Relaxed structures: MgAgInSe3

In MgAgInSe3, every Mg atom was replaced by Ca or Co. Each began in the structure of MgAgInSe3, and the atoms and the lattice relaxed within its symmetry.

CaAgInSe3 (Cm), relaxed in PBEsol:
{"group": "Cm", "cell": {"a": 14.492, "b": 4.362, "c": 6.196, "beta": 115.03}, "sites": [["Ag", "2a", 0.0042, 0, 0.012], ["Ca", "2a", 0.3365, 0, 0.3295], ["In", "2a", 0.1649, 0.5, 0.6447], ["Se", "2a", 0.0109, 0.5, 0.2416], ["Se", "2a", 0.158, 0, 0.8855], ["Se", "2a", 0.3365, 0.5, 0.6119]]}

CaAgInSe3 (Cm), relaxed in r2SCAN:
{"group": "Cm", "cell": {"a": 14.654, "b": 4.382, "c": 6.292, "beta": 115.32}, "sites": [["Ag", "2a", 0.4947, 0.5, 0.9898], ["Ca", "2a", 0.1638, 0.5, 0.6691], ["In", "2a", 0.3354, 0, 0.3564], ["Se", "2a", 0.166, 0, 0.3911], ["Se", "2a", 0.3396, 0.5, 0.1161], ["Se", "2a", 0.4895, 0, 0.7523]]}

CoAgInSe3 (Cm), spin-polarized, not the ground state, relaxed in PBEsol:
{"group": "Cm", "cell": {"a": 13.541, "b": 4.07, "c": 5.801, "beta": 115.13}, "sites": [["Ag", "2a", 0.499, 0.5, 0.0075], ["Co", "2a", 0.3369, 0, 0.3298], ["In", "2a", 0.1697, 0.5, 0.6886], ["Se", "2a", 0.1829, 0, 0.4135], ["Se", "2a", 0.338, 0.5, 0.1363], ["Se", "2a", 0.4845, 0, 0.7211]]}

CoAgInSe3 (Cm), spin-polarized, not the ground state, relaxed in r2SCAN:
{"group": "Cm", "cell": {"a": 13.812, "b": 4.146, "c": 5.958, "beta": 115.29}, "sites": [["Ag", "2a", 0.4972, 0.5, 0.9901], ["Co", "2a", 0.3371, 0, 0.3336], ["In", "2a", 0.1696, 0.5, 0.6547], ["Se", "2a", 0.18, 0, 0.9379], ["Se", "2a", 0.334, 0.5, 0.5489], ["Se", "2a", 0.493, 0, 0.26]]}
